Relaxed surfaces of V16N17 (P1)

Miller indices refer to the conventional cell with roughly a = 6.1 Å, b = 7.7 Å, c = 7.7 Å, alpha = 109.0°, beta = 90.7°, gamma = 119.5°. A slab's termination, or an adsorbate's site, needn't be the most stable one. Unless it was free, the lattice is the bulk crystal's, which may come from another functional.

A (001) slab (34 N and 32 V atoms, net moment 7.7 μB), relaxed in r2SCAN with the first 24 atoms held:
66
Lattice="6.0527 0 0 2.2467 6.6758 0 0 0 28.2854" pbc="T T F"
V 3.49 1.234 11.54
N 5.161 5.958 11.819
V 3.377 4.956 11.986
N 2.854 3.008 12.153
V 1.068 2.132 12.47
N 0.454 0.107 12.675
V 6.949 5.798 12.826
N 6.314 3.875 13.042
V 4.578 2.93 13.198
N 4.031 0.953 13.497
V 4.496 6.627 13.648
N 4.009 4.726 13.906
N 1.551 1.674 14.38
V 5.821 0.787 14.489
V 5.752 4.561 14.848
N 7.47 5.6 14.771
N 5.162 2.603 15.165
V 3.329 1.629 15.323
N 5.042 6.328 15.589
V 3.207 5.285 15.66
V 0.937 2.432 16.143
N 2.719 3.385 16.115
N 0.336 0.483 16.423
V 6.842 6.205 16.555
N 1.669 4.633 7.343
V 6.012 3.809 7.455
N 5.462 1.942 7.604
V 3.701 0.87 7.81
N 5.265 5.563 8.039
V 3.341 4.542 8.191
N 2.911 2.557 8.5
V 1.047 1.593 8.655
V 7.085 5.416 9.041
N 2.829 6.386 8.994
N 6.501 3.471 9.351
V 4.716 2.496 9.458
N 4.166 0.54 9.727
V 4.597 6.22 9.861
N 4.029 4.294 10.143
V 2.264 3.29 10.278
N 1.681 1.372 10.597
V 5.962 0.391 10.745
N 7.636 5.127 11.019
V 5.82 4.154 11.143
N 5.294 2.204 11.43
N 6.296 4.243 16.829
V 4.495 3.271 16.987
N 3.933 1.317 17.248
V 2.143 0.34 17.382
N 3.82 5.082 17.656
V 2.052 4.098 17.847
N 1.459 2.154 18.111
V 5.73 1.177 18.246
N 7.409 5.91 18.514
V 5.629 4.941 18.671
N 5.058 2.983 18.909
V 3.253 1.988 19.103
N 2.724 0.029 19.263
V 3.187 5.862 19.452
N 2.643 3.836 19.763
V 6.871 2.917 19.918
N 6.259 0.826 20.146
V 4.46 0.065 20.335
V 4.381 3.601 20.672
N 6.037 4.56 20.655
N 3.945 1.751 20.929

A (2-31) slab (85 N and 80 V atoms, net moment 22.4 μB), relaxed in r2SCAN with the first 66 atoms held:
165
Lattice="8.2917 0 0 -0.4034 14.6247 0 0 0 26.4019" pbc="T T F"
V 0.457 1.313 12.025
V 7.43 13.306 12.011
V 2.92 0.442 12.066
V 6.285 2.16 12.07
V 3.825 3.029 12.082
V 1.335 3.874 12.072
V 7.075 4.784 12.067
V 2.38 6.414 12.062
V -0.176 7.319 12.082
V 5.626 8.165 12.096
V 3.173 9.05 12.054
V 0.715 9.915 12.061
V 6.533 10.761 12.055
V 4.063 11.611 12.053
V 1.584 12.425 12.066
V 4.971 14.177 12.063
N 7.064 0.423 12.83
N 4.592 1.283 12.842
N 0.581 5.594 12.849
N 2.426 10.737 12.762
N -0.125 11.63 12.772
N 0.827 14.187 12.842
N 2.128 2.149 12.853
N 7.954 3.031 12.851
N 5.529 3.797 12.885
N 2.961 4.672 12.89
N 6.488 6.522 12.898
N 3.936 7.408 12.89
N 1.492 8.177 12.85
N 7.322 9.047 12.855
N 4.839 9.908 12.855
N 5.774 12.466 12.868
N 3.284 13.328 12.863
V 0.009 0.019 14.419
V 5.842 0.884 14.427
V 3.369 1.731 14.42
V 0.898 2.58 14.419
V 6.712 3.394 14.432
V 4.266 4.275 14.377
V 1.806 5.146 14.429
V 7.644 6.035 14.432
V 5.181 6.907 14.39
V 2.718 7.753 14.436
V 0.258 8.623 14.447
V 6.059 9.468 14.438
V 3.508 10.378 14.433
V 7.104 12.008 14.428
V 4.549 12.913 14.448
V 2.058 13.758 14.462
N 7.554 1.706 15.127
N 5.003 2.599 15.138
N 4.158 0.016 15.22
N 1.675 0.877 15.221
N 2.61 3.435 15.234
N 0.12 4.297 15.229
N 5.954 5.156 15.207
N 3.496 6.016 15.196
N 1.024 6.877 15.208
N 6.852 7.743 15.219
N 4.386 8.625 15.217
N 5.305 11.187 15.215
N 6.216 13.77 15.216
N 1.962 9.391 15.251
N 7.686 10.266 15.255
N 2.921 12.116 15.264
N 0.368 13.002 15.256
N 0.891 14.188 6.841
N 6.996 0.46 6.917
V 0.44 1.272 7.14
V 7.449 13.37 7.128
V 2.922 0.386 7.425
V 6.269 2.179 7.423
V 3.785 2.976 7.433
V 1.219 3.886 7.436
V 4.827 5.549 7.448
V 2.282 6.493 7.422
V 8.052 7.263 7.436
V 0.838 9.861 7.432
V 6.566 10.773 7.423
V 4.059 11.59 7.446
V 1.627 12.511 7.441
V 4.946 14.247 7.417
V 5.51 8.22 7.458
N 2.106 2.112 8.041
N 3.013 4.705 8.028
N 7.333 9.043 8.046
N -0.04 11.653 8.027
N 5.762 12.525 8.012
N 4.636 1.29 8.131
N 7.951 2.86 8.089
N 5.409 3.827 8.111
N 0.629 5.63 8.089
N 6.37 6.566 8.11
N 3.969 7.208 8.098
N 1.409 8.115 8.09
N 4.923 9.957 8.107
N 2.384 10.817 8.127
N 3.25 13.344 8.139
V 3.372 1.713 9.721
V 0.877 2.527 9.696
V 6.731 3.428 9.665
V 4.269 4.309 9.7
V 1.803 5.163 9.677
V 7.637 6.025 9.671
V 5.166 6.838 9.715
V 2.715 7.723 9.655
V 0.254 8.59 9.696
V 6.092 9.483 9.703
V 3.628 10.33 9.671
V 1.166 11.196 9.711
V 7.004 12.101 9.673
V 4.513 12.918 9.706
V 5.899 0.831 9.756
V 1.99 13.796 9.769
N 6.005 5.138 10.372
N 3.438 6.028 10.392
N 4.149 0 10.503
N 1.748 0.892 10.505
N 7.475 1.783 10.502
N 5.046 2.588 10.5
N 2.582 3.441 10.479
N 0.101 4.301 10.468
N 1.049 6.874 10.495
N 6.859 7.74 10.497
N 4.4 8.595 10.473
N 1.939 9.453 10.464
N 7.763 10.328 10.466
N 5.309 11.195 10.473
N 2.843 12.057 10.496
N 0.415 12.849 10.497
N 6.137 13.735 10.493
V 2.933 0.45 16.848
V 0.465 1.306 16.842
V 6.287 2.156 16.842
V 3.822 3.016 16.833
V 7.182 4.731 16.847
V 4.722 5.591 16.825
V 8.076 7.301 16.844
V 3.141 9.039 16.845
V 0.681 9.856 16.83
V 6.533 10.739 16.838
V 1.634 12.525 16.83
V 7.465 13.343 16.84
V 5.002 14.211 16.848
V 1.358 3.874 16.857
V 2.256 6.444 16.861
V 5.605 8.173 16.851
V 4.073 11.64 16.85
N 7.073 0.442 17.418
N 4.61 1.307 17.434
N 7.962 3.004 17.427
N 5.503 3.872 17.421
N 3.042 4.74 17.433
N 0.574 5.588 17.448
N 6.399 6.448 17.436
N 3.939 7.312 17.422
N 4.848 9.897 17.433
N 2.367 10.769 17.4
N -0.05 11.609 17.391
N 5.761 12.483 17.428
N 2.143 2.161 17.45
N 1.471 8.177 17.457
N 7.321 9.029 17.46
N 3.289 13.351 17.465
N 0.843 14.2 17.461

A (01-1) slab (34 N and 32 V atoms, net moment 6.8 μB), relaxed in r2SCAN with the first 24 atoms held:
66
Lattice="6.0527 0 0 -2.1371 8.0116 0 0 0 26.2643" pbc="T T F"
V 2.464 2.525 11.059
N 3.134 4.452 11.314
V 0.02 1.384 11.401
N 0.691 3.248 11.566
V 3.599 0.287 11.78
N 4.272 2.213 11.996
V -0.96 7.059 12.145
N 1.795 1.074 12.346
V 2.551 6.044 12.515
N 3.27 7.95 12.691
N 0.826 6.934 13.068
V 3.724 3.826 13.196
N 4.287 5.744 13.425
V 1.18 2.771 13.461
N 1.982 4.585 13.779
V 4.815 1.552 13.862
V 2.358 0.445 14.194
N -0.61 3.413 14.152
N 3.014 2.351 14.419
V 3.798 7.305 14.548
N 0.556 1.227 14.768
V 1.35 6.18 14.872
N 4.152 0.103 15.131
V -1.131 5.045 15.23
V 1.437 7.275 7.379
N 4.192 0.949 7.517
V -1.089 5.955 7.675
N -0.368 7.719 7.85
V 2.524 4.712 7.991
N 3.145 6.532 8.172
V 0.084 3.557 8.368
N 0.735 5.457 8.416
V 3.739 2.367 8.627
N 4.338 4.305 8.752
V 1.239 1.214 8.984
N 1.922 3.123 9.085
V 4.824 0.146 9.328
N -0.536 2.04 9.546
V 0.21 7.018 9.683
N 3.021 0.953 9.943
V 3.784 5.897 10.018
N -1.576 7.807 10.273
V 1.31 4.763 10.359
N 2.001 6.688 10.628
V 4.963 3.668 10.721
N -0.477 5.575 10.855
N -0.446 6.968 15.461
V 2.467 3.925 15.567
N 3.139 5.859 15.819
V -0.026 2.78 15.929
N 0.676 4.733 16.125
V 3.54 1.64 16.304
N 4.243 3.597 16.505
V 1.12 0.54 16.707
N 1.738 2.508 16.798
V 2.585 7.433 17.024
N 5.326 1.402 17.251
V 0.146 6.299 17.339
N 2.898 0.173 17.411
V 3.754 5.216 17.706
N -1.66 7.046 17.788
V 1.389 4.066 17.967
N 1.926 5.9 18.072
V 4.694 3.015 18.34
N -0.42 4.566 18.488
N 3.091 3.657 18.79

A (-122) slab (85 N and 80 V atoms, net moment 22.2 μB), relaxed in r2SCAN with the first 62 atoms held:
165
Lattice="10.6511 0 0 -3.1617 12.1242 0 0 0 25.533" pbc="T T F"
V 7.139 2.787 10.741
N 5.838 1.214 10.822
N 2.172 2.111 10.94
V 3.492 3.676 10.887
V -0.197 4.604 11.008
N 9.15 3.017 11.064
V 6.884 5.498 11.056
N 5.509 3.917 11.2
N 1.821 4.78 11.34
V 3.114 6.379 11.254
V -0.531 7.204 11.39
V 6.438 8.166 11.53
N 8.825 5.667 11.569
N 5.137 6.585 11.588
N 1.414 7.398 11.723
N 8.455 8.349 11.849
V -0.906 9.945 11.778
N 4.867 9.27 12.01
V 6.122 10.811 11.961
V 2.397 11.71 12.025
N 1.039 10.227 12.116
N -2.539 10.983 12.18
V 1.82 0.488 12.26
V 8.913 1.419 12.337
V 5.229 2.278 12.449
N 4.435 11.934 12.381
N 3.903 0.719 12.515
N 0.248 1.706 12.579
V 1.558 3.192 12.572
V 8.537 4.079 12.73
N 7.224 2.509 12.779
V 4.891 5 12.826
N 3.578 3.403 12.918
N -0.097 4.289 13.043
V 1.204 5.862 12.962
V 8.209 6.751 13.109
N 6.889 5.186 13.162
V 4.519 7.68 13.229
N 3.215 6.092 13.285
V 0.949 8.573 13.278
N -0.426 6.992 13.421
V 7.83 9.454 13.475
N 6.537 7.855 13.561
V 4.185 10.279 13.612
N 2.89 8.742 13.791
N -0.798 9.66 13.81
V 0.504 11.241 13.751
N 6.13 10.473 13.944
V 6.972 0.896 13.999
N 2.52 11.424 14.071
N 2.094 0.221 14.231
V 3.349 1.762 14.182
V -0.376 2.661 14.246
N 8.917 1.177 14.337
N 5.339 1.934 14.401
V 6.536 3.563 14.481
N 1.662 2.885 14.602
V 2.978 4.494 14.558
N 8.619 3.795 14.736
V -0.706 5.353 14.67
N 4.964 4.782 14.8
V 6.274 6.268 14.793
N 2.521 1.209 7.404
V 0.164 3.712 7.375
N 9.858 2.154 7.528
V 7.221 4.556 7.499
N 6.125 3.086 7.641
N 2.1 4.093 7.601
N 9.184 4.737 7.701
V 3.564 5.473 7.658
N 5.642 5.748 7.905
V 6.964 7.396 7.931
N 2.18 6.713 8.088
N -1.823 7.655 8.09
V 3.308 8.235 8.107
V -0.445 9.096 8.164
N 5.293 8.489 8.31
V 6.58 10.068 8.362
N 1.636 9.349 8.462
N -2.03 10.291 8.534
V 2.946 10.972 8.478
V -0.711 11.944 8.489
V 9.495 0.696 8.663
N 4.944 11.18 8.701
V 5.802 1.59 8.779
V 2.172 2.36 8.755
N 1.292 12.062 8.874
V 9.052 3.242 9.029
N 0.767 0.806 9.145
N 7.756 1.701 9.21
V 5.399 4.155 9.16
N 4.078 2.601 9.328
V 1.698 5.105 9.286
V 8.805 5.99 9.269
N 0.396 3.521 9.366
N 7.416 4.41 9.481
V 5.049 6.85 9.533
N 3.718 5.25 9.627
V 1.424 7.695 9.705
N 0.076 6.176 9.803
V 8.359 8.661 9.803
N 7.067 7.078 9.859
N 3.41 7.929 9.975
V 4.623 9.54 10.028
N -0.273 8.851 10.131
V 1.042 10.46 10.094
V -2.622 11.319 10.216
V 7.519 0.121 10.344
N 6.676 9.764 10.284
N 3.027 10.742 10.358
V 3.83 1.001 10.485
V 0.185 1.921 10.616
N -0.648 11.56 10.569
N 9.512 0.328 10.711
N 1.29 5.584 14.998
V 2.608 7.163 14.975
N 8.286 6.485 15.112
V -1.047 8.058 15.054
V 5.921 8.941 15.198
N 4.611 7.384 15.271
N 0.958 8.272 15.384
V 2.278 9.826 15.354
N 7.939 9.169 15.494
V -1.412 10.757 15.478
V 5.653 11.654 15.506
N 4.291 10.077 15.638
V 5.087 0.386 15.733
N 0.602 10.934 15.784
V 1.386 1.241 15.859
N 7.098 0.6 16.013
V 8.348 2.18 15.99
N -3.046 11.826 16.03
N 3.396 1.495 16.163
V 4.706 3.073 16.19
V 1.029 3.965 16.215
N -0.254 2.389 16.277
V 7.928 4.842 16.339
N 6.719 3.237 16.395
V 4.383 5.787 16.481
N 3.083 4.203 16.583
V 0.58 6.629 16.601
N -0.66 5.04 16.662
V 7.601 7.55 16.727
N 6.432 5.992 16.787
V 3.967 8.462 16.906
N 2.752 6.823 17.021
N -0.914 7.782 17.043
V 0.267 9.326 16.994
V 7.261 10.225 17.135
N 6.09 8.68 17.196
V 3.638 11.143 17.244
N 2.461 9.603 17.341
N -1.233 10.434 17.44
V -0.079 12.007 17.394
V 10.026 0.778 17.539
N 5.725 11.372 17.56
N 5.28 0.139 17.711
V 6.261 1.784 17.717
N 1.55 1.012 17.847
V 2.708 2.534 17.793
V -0.818 3.468 17.867
N 8.603 2.054 18.051
N 4.704 2.683 18.09
V 2.315 5.235 18.094
N 1.165 3.763 18.277

A (01-2) slab (51 N and 48 V atoms, net moment 12.9 μB), relaxed in r2SCAN with the first 37 atoms held:
99
Lattice="6.0527 0 0 1.6688 12.5822 0 0 0 26.0686" pbc="T T F"
V 2.441 1.131 11.047
N 4.573 9.559 10.99
V 4.983 2.201 11.198
N 7.002 10.622 11.255
V 1.353 3.467 11.459
N 3.541 11.832 11.476
V 3.826 4.613 11.64
N 4.177 0.44 11.709
V 6.27 5.781 11.874
N 0.716 1.657 11.953
N 3.16 2.731 12.098
V 2.715 6.952 12.101
N 5.601 3.895 12.328
V 5.108 8.077 12.326
V 1.547 9.243 12.538
N 2.026 5.065 12.555
N 4.497 6.18 12.662
V 4.028 10.407 12.761
N 6.94 7.362 13.006
V 6.481 11.556 12.973
N 3.33 8.572 13.129
V 1.24 0.143 13.191
V 3.688 1.289 13.434
N 5.809 9.665 13.452
V 6.164 2.471 13.663
N 2.232 10.828 13.653
V 2.568 3.604 13.89
N 4.692 11.991 13.894
N 5.491 0.561 14.086
V 4.986 4.869 14.11
N 1.905 1.729 14.329
V 1.477 5.924 14.372
N 4.362 2.891 14.537
N 0.768 4.048 14.757
V 6.357 8.202 14.814
N 3.196 5.11 15.022
V 2.846 9.272 14.965
V 6.299 6.363 7.404
V 2.751 7.644 7.569
N 5.689 4.664 7.734
N 2.231 11.941 7.708
V 5.196 8.92 7.758
N 2.028 5.917 7.951
V 1.631 10.108 7.98
N 4.575 7.135 8.123
V 3.969 11.25 8.227
N 6.983 8.216 8.257
V 6.499 12.442 8.275
N 3.372 9.404 8.523
V 1.172 0.999 8.556
N 5.879 10.59 8.708
V 3.646 2.163 8.889
V 6.106 3.398 8.974
N 5.461 1.518 9.076
N 2.959 0.278 9.17
V 2.558 4.525 9.245
V 5.035 5.64 9.436
N 1.854 2.673 9.582
V 1.459 6.798 9.684
N 4.349 3.76 9.889
V 3.935 7.965 9.9
N 0.779 4.919 10.149
V 6.394 9.112 10.12
N 3.248 6.074 10.338
V 2.772 10.318 10.392
N 5.72 7.246 10.561
V 5.281 11.432 10.586
N 2.122 8.391 10.774
N 5.786 6.313 15.23
V 5.262 10.528 15.221
V 1.689 11.681 15.389
N 2.037 7.524 15.471
V 2.476 0.28 15.63
N 4.618 8.728 15.711
N 7.064 9.799 15.846
V 4.977 1.471 15.877
N 3.453 10.944 16.047
V 1.347 2.603 16.168
N 5.943 12.119 16.288
V 3.798 3.765 16.364
N 0.726 0.64 16.453
V 6.266 4.919 16.56
N 3.196 1.792 16.797
N 5.626 3.011 16.816
V 2.641 6.031 16.781
V 5.165 7.235 17.017
N 2.015 4.184 17.074
N 4.462 5.375 17.237
V 1.536 8.344 17.213
V 4 9.51 17.44
N 0.876 6.511 17.528
N 3.35 7.672 17.676
V 6.44 10.645 17.676
V 2.75 11.804 17.798
V 3.818 0.316 18.046
N 5.782 8.852 17.983
N 2.202 10.029 18.117
N 4.56 11.385 18.375
N 7.091 12.341 18.555

A (1-31) slab (85 N and 80 V atoms, net moment 12.2 μB), relaxed in r2SCAN with the first 60 atoms held:
165
Lattice="9.8573 0 0 1.1223 11.4017 0 0 0 27.172" pbc="T T F"
V 3.423 1.172 11.368
N 3.803 5.34 11.437
N 8.406 8.192 11.406
V 9.866 9.549 11.457
N 9.09 2.354 11.629
V 5.285 6.652 11.559
V 0.769 3.707 11.784
N 5.677 10.829 11.785
V 6.076 0.77 11.924
N 1.138 7.925 11.949
N 6.435 5.001 12.077
V 2.641 9.294 12.055
N 1.826 2.028 12.234
V 7.987 6.383 12.185
N 8.335 10.559 12.385
V 8.745 0.529 12.515
N 3.778 7.623 12.544
N 9.09 4.74 12.692
V 5.281 9.019 12.658
V 0.746 6.119 12.829
N 4.628 1.74 12.879
N 1.145 10.298 12.891
V 6.048 3.173 12.991
V 1.465 0.279 13.107
N 6.436 7.389 13.116
N 1.803 4.511 13.327
V 7.961 8.751 13.272
N 7.219 1.544 13.443
V 3.411 5.724 13.364
V 8.729 2.926 13.559
N 3.77 10.037 13.6
V 4.185 0.002 13.72
N 9.107 7.135 13.749
V 10.619 8.599 13.92
N 9.876 1.365 13.989
N 4.622 4.217 13.959
V 6.082 5.574 14.01
V 1.501 2.677 14.111
N 6.429 9.781 14.181
N 1.893 6.854 14.337
V 7.965 11.133 14.336
N 7.211 3.95 14.501
V 3.415 8.196 14.477
N 2.651 1.026 14.629
V 8.715 5.319 14.608
V 4.203 2.408 14.738
N 9.022 9.455 14.787
N 4.551 6.584 14.938
N 9.852 3.647 15.096
V 6.084 7.955 15.068
N 5.306 0.764 15.244
V 1.497 5.044 15.211
V 6.819 2.144 15.382
N 7.219 6.322 15.443
N 1.966 9.166 15.431
V 3.387 10.6 15.543
N 2.653 3.414 15.669
V 8.661 7.705 15.66
V 4.177 4.775 15.825
N 7.876 0.536 15.879
N 4.895 6.922 7.336
N 0.404 3.975 7.486
V 6.262 8.15 7.455
N 5.705 1.2 7.65
V 1.673 5.191 7.627
V 7.011 2.397 7.798
N 7.555 6.774 7.762
N 2.298 9.618 7.773
V 3.579 10.831 7.92
N 3.054 3.99 8.049
N 7.772 9.502 8.014
V 8.886 7.945 8.114
N 8.338 1.078 8.212
V 4.526 5.292 8.206
N 5.044 9.552 8.332
V 9.81 2.324 8.35
V 6.46 10.874 8.427
N 10.342 6.571 8.487
N 5.82 3.828 8.602
V 1.87 7.936 8.621
N 1.232 0.843 8.726
V 2.684 2.139 8.9
V 7.191 5.261 8.911
V 9.101 10.622 9.007
N 3.008 6.338 9.086
N 8.323 3.436 9.246
V 4.548 7.688 9.194
N 3.775 0.532 9.393
V 9.854 4.737 9.384
V 5.308 1.85 9.496
N 10.187 8.973 9.508
V 1.878 10.338 9.635
N 5.601 6.008 9.718
N 1.151 3.124 9.878
N 6.444 0.125 9.984
V 2.687 4.503 9.964
V 7.953 1.585 10.11
N 3.016 8.71 10.144
N 3.83 2.87 10.319
N 8.413 5.72 10.338
V 4.552 10.092 10.262
V 9.853 7.146 10.424
V 5.265 4.242 10.551
N 10.233 11.371 10.566
V 0.768 1.319 10.712
N 5.621 8.493 10.755
N 1.145 5.512 10.905
V 7.185 9.704 10.877
N 6.428 2.599 11.045
V 2.662 6.899 11.005
V 7.969 3.97 11.174
N 3.035 11.113 11.187
V 9.482 1.755 15.918
N 4.559 8.98 16.003
V 6.058 10.358 16.113
N 9.847 6.066 16.155
N 5.308 3.149 16.303
V 1.519 7.434 16.274
V 6.841 4.533 16.401
N 0.824 0.25 16.532
V 2.292 1.602 16.56
N 7.177 8.72 16.584
N 2.638 5.805 16.728
V 8.711 10.123 16.673
N 7.957 2.885 16.872
V 4.193 7.173 16.878
V 9.49 4.247 17.002
N 4.536 11.372 17.03
V 4.937 1.357 17.158
N 9.846 8.474 17.166
N 5.321 5.545 17.319
V 1.538 9.853 17.284
N 0.767 2.612 17.456
V 6.854 6.918 17.482
V 2.309 4.002 17.619
N 7.217 11.087 17.656
V 7.606 1.107 17.776
N 2.686 8.174 17.811
N 7.998 5.252 17.864
V 4.197 9.59 17.945
N 3.441 2.331 18.019
V 9.445 6.642 18.137
N 9.846 10.821 18.22
V 4.9 3.726 18.289
V 0.365 0.795 18.417
N 5.312 7.851 18.423
V 6.768 9.29 18.506
N 0.748 4.927 18.568
V 2.207 6.364 18.647
N 6.072 2.069 18.674
V 7.504 3.573 18.778
N 2.652 10.549 18.828
V 2.965 0.648 18.94
N 7.993 7.814 18.877
N 3.452 4.919 19.024
V 9.423 9.055 19.006
N 8.769 2.084 19.205
V 4.948 6.033 19.225
V 0.422 3.092 19.347
N 5.367 10.5 19.405
V 5.631 0.296 19.456
N 0.817 7.584 19.515
N 6.072 4.617 19.577
V 2.219 8.781 19.596
N 1.551 1.687 19.717

A (12-1) slab (85 N and 80 V atoms, net moment 15.9 μB), relaxed in r2SCAN with the first 59 atoms held:
165
Lattice="9.7217 0 0 2.0404 12.6249 0 0 0 26.1281" pbc="T T F"
N 3.205 2.738 11.072
V 2.565 6.144 11.066
N 4.423 5.33 11.215
V 3.689 8.61 11.215
N 5.461 7.719 11.269
V 4.836 11.109 11.34
N 6.661 10.326 11.418
V 3.939 0.942 11.495
V 5.044 3.446 11.527
N 5.83 0.08 11.577
N 6.957 2.545 11.702
N 8.108 5.038 11.836
V 6.227 5.933 11.794
N 9.357 7.445 11.955
N 10.395 9.97 12.121
V 8.502 10.825 12.077
N 11.598 12.419 12.161
V 7.727 0.647 12.279
V 8.803 3.173 12.331
N 0.926 2.284 12.401
N 2.097 4.76 12.528
V 9.991 5.63 12.461
V 1.394 8.102 12.587
N 3.228 7.244 12.667
V 2.557 10.609 12.728
N 4.402 9.704 12.795
V 1.625 0.392 12.864
N 5.535 12.196 12.934
V 2.796 2.886 13
N 4.649 2.037 13.057
V 3.954 5.377 13.137
N 5.796 4.506 13.191
V 5.105 7.833 13.272
N 6.905 6.919 13.409
V 6.265 10.325 13.403
V 5.349 0.166 13.553
N 8.123 9.511 13.553
N 9.161 11.9 13.607
V 6.495 2.665 13.677
N 8.321 1.882 13.755
V 7.639 5.123 13.832
N 9.53 4.261 13.914
V 8.744 7.627 13.864
N 10.657 6.727 14.039
V 9.927 10.114 14.131
N 2.087 9.219 14.173
N 3.336 11.626 14.292
V 0.44 2.382 14.414
N 2.333 1.526 14.458
N 3.536 3.975 14.498
V 1.706 4.828 14.616
N 4.626 6.465 14.739
V 2.781 7.354 14.668
V 3.969 9.811 14.798
N 5.797 8.941 14.866
V 5.094 12.283 14.924
N 6.928 11.425 15.005
N 6.062 1.261 15.132
V 4.217 2.165 15.066
N 4.391 11.39 7.142
N 4.596 3.863 7.434
N 3.146 1.486 7.496
V 1.295 2.368 7.466
N 5.472 6.501 7.739
V 3.637 7.269 7.671
V 4.804 9.797 7.829
N 6.574 8.969 7.932
V 5.733 12.339 7.896
V 4.844 2.183 8.042
N 7.654 11.463 8.045
N 6.746 1.353 8.183
V 5.975 4.722 8.179
N 7.825 3.85 8.337
N 9.07 6.278 8.441
V 7.178 7.18 8.354
V 8.281 9.681 8.506
N 10.169 8.789 8.612
V 9.378 12.158 8.633
V 8.455 2.055 8.732
N 11.278 11.246 8.724
N 0.709 1.115 8.795
N 1.825 3.511 8.926
V 9.573 4.462 8.853
V 10.777 7.002 9.005
N 3.007 6.091 9.098
V 2.199 9.434 9.109
N 4.164 8.511 9.213
V 3.386 11.848 9.174
V 2.565 1.675 9.433
V 3.64 4.201 9.447
N 5.311 10.953 9.399
N 4.421 0.824 9.561
N 5.515 3.323 9.647
V 4.851 6.654 9.727
N 6.718 5.818 9.837
N 7.916 8.252 9.844
V 6.087 9.077 9.966
V 7.146 11.608 9.99
V 6.262 1.453 10.134
N 8.989 10.735 10.092
N 8.103 0.593 10.211
N 9.232 3.071 10.322
V 7.384 3.946 10.262
V 8.585 6.439 10.4
N 10.413 5.527 10.451
V 9.692 8.849 10.527
N 1.839 8.021 10.593
V 10.868 11.357 10.641
N 2.983 10.475 10.705
V 0.24 1.188 10.761
N 2.082 0.308 10.851
V 1.38 3.666 10.904
V 5.331 4.578 15.23
N 7.188 3.755 15.279
N 8.349 6.227 15.361
V 6.509 7.071 15.363
N 9.49 8.697 15.52
V 7.654 9.574 15.49
V 8.806 12.016 15.614
N 10.607 11.12 15.733
V 7.92 1.9 15.753
N 9.765 1.079 15.884
V 9.034 4.355 15.916
N 1.11 3.474 15.967
V 10.186 6.852 16.004
N 2.285 6.058 16.084
N 3.497 8.46 16.248
V 1.619 9.305 16.172
V 2.724 11.812 16.2
N 4.624 10.928 16.349
N 3.717 0.766 16.499
V 1.872 1.649 16.468
N 4.996 3.157 16.625
N 6.063 5.706 16.841
V 4.162 6.587 16.756
N 7.25 8.169 16.875
V 5.403 9.029 16.964
N 8.373 10.657 17.06
V 6.511 11.491 17.074
N 7.496 0.492 17.158
V 5.668 1.269 17.165
N 8.571 2.988 17.386
V 6.751 3.772 17.358
N 9.747 5.452 17.461
V 7.976 6.346 17.459
V 9.061 8.779 17.458
N 10.86 7.952 17.637
V 10.228 11.246 17.577
V 9.339 1.136 17.714
N 2.309 10.425 17.714
N 1.379 0.244 17.813
V 0.789 3.563 17.848
V 1.847 6.112 17.964
V 4.041 3.737 18.122
V 3.035 8.534 18.142
N 2.449 2.657 18.272
N 3.547 5.448 18.308
N 4.752 7.688 18.311
V 4.172 11.049 18.27
V 3.239 0.868 18.446
N 5.777 10.333 18.435
N 4.962 0.47 18.636
V 5.678 5.917 18.724
N 5.663 4.024 18.978
N 7.308 6.438 19.102
